Relaxed surfaces of Bi2TeO5 (Aem2)

Miller indices refer to the conventional cell with roughly a = 11.6 Å, b = 16.5 Å, c = 5.5 Å. A slab's termination, or an adsorbate's site, needn't be the most stable one. Unless it was free, the lattice is the bulk crystal's, which may come from another functional.

A (100) slab (8 Bi, 20 O and 4 Te atoms), relaxed in r2SCAN+rVV10:
32
Lattice="5.4532 0 0 2.7266 8.1575 0 0 0 24.458" pbc="T T F"
O 1.622 2.387 7.265
O 7.075 5.77 7.265
Bi 5.703 4.079 7.839
Te 2.961 1.293 7.963
Te 2.961 6.865 7.963
O 4.055 2.558 8.796
O 4.055 5.6 8.796
O 2.088 0.663 9.48
O 7.541 7.494 9.48
O 6.358 4.079 9.775
Bi 2.837 4.079 10.805
Bi 5.675 1.395 10.965
Bi 5.675 6.763 10.965
O 1.791 2.624 11.981
O 7.244 5.533 11.981
O 1.323 0 12.229
O 4.049 0 12.229
O 4.517 2.624 12.477
O 4.517 5.533 12.477
Bi 2.948 1.395 13.492
Bi 2.948 6.763 13.492
Bi 5.564 4.079 13.653
O 3.632 4.079 14.683
O 4.815 0.663 14.978
O 4.815 7.494 14.978
O 1.328 2.558 15.662
O 6.781 5.6 15.662
Te 5.688 1.293 16.495
Te 5.688 6.865 16.495
Bi 2.976 4.079 16.619
O 4.349 2.387 17.193
O 4.349 5.77 17.193

A (100) slab (16 Bi, 40 O and 8 Te atoms), relaxed in r2SCAN+rVV10 with the first 38 atoms held:
64
Lattice="5.4532 0 0 2.7266 8.1575 0 0 0 35.9529" pbc="T T F"
O 1.791 2.609 11.986
O 7.244 5.549 11.986
O 1.323 0 12.229
O 4.05 0 12.229
O 4.518 2.609 12.472
O 4.518 5.549 12.472
Bi 2.97 1.389 13.478
Bi 2.97 6.769 13.478
Bi 5.527 4.079 13.637
O 3.636 4.079 14.656
O 4.803 0.707 14.979
O 4.803 7.45 14.979
O 1.31 2.581 15.636
O 6.763 5.576 15.636
Te 5.721 1.292 16.48
Te 5.721 6.866 16.48
Bi 2.88 4.079 16.556
O 4.387 2.369 17.228
O 4.387 5.789 17.228
O 1.661 2.369 18.725
O 7.114 5.789 18.725
Bi 5.606 4.079 19.397
Te 2.994 1.292 19.473
Te 2.994 6.866 19.473
O 4.036 2.581 20.317
O 4.036 5.576 20.317
O 2.077 0.707 20.974
O 7.53 7.45 20.974
O 6.362 4.079 21.297
Bi 2.8 4.079 22.316
Bi 5.697 1.389 22.475
Bi 5.697 6.769 22.475
O 1.791 2.609 23.481
O 7.244 5.549 23.481
O 1.323 0 23.724
O 4.05 0 23.724
O 4.518 2.609 23.967
O 4.518 5.549 23.967
O 1.614 2.384 7.266
O 7.067 5.773 7.266
Bi 5.695 4.079 7.842
Te 2.961 1.297 7.96
Te 2.961 6.861 7.96
O 4.046 2.565 8.798
O 4.046 5.593 8.798
O 2.09 0.66 9.475
O 7.543 7.497 9.475
O 6.349 4.079 9.781
Bi 2.822 4.079 10.811
Bi 5.681 1.391 10.959
Bi 5.681 6.766 10.959
Bi 2.954 1.391 24.994
Bi 2.954 6.766 24.994
Bi 5.548 4.079 25.142
O 3.622 4.079 26.172
O 4.817 0.66 26.478
O 4.817 7.497 26.478
O 1.32 2.565 27.155
O 6.773 5.593 27.155
Te 5.687 1.297 27.993
Te 5.687 6.861 27.993
Bi 2.968 4.079 28.111
O 4.341 2.384 28.687
O 4.341 5.773 28.687
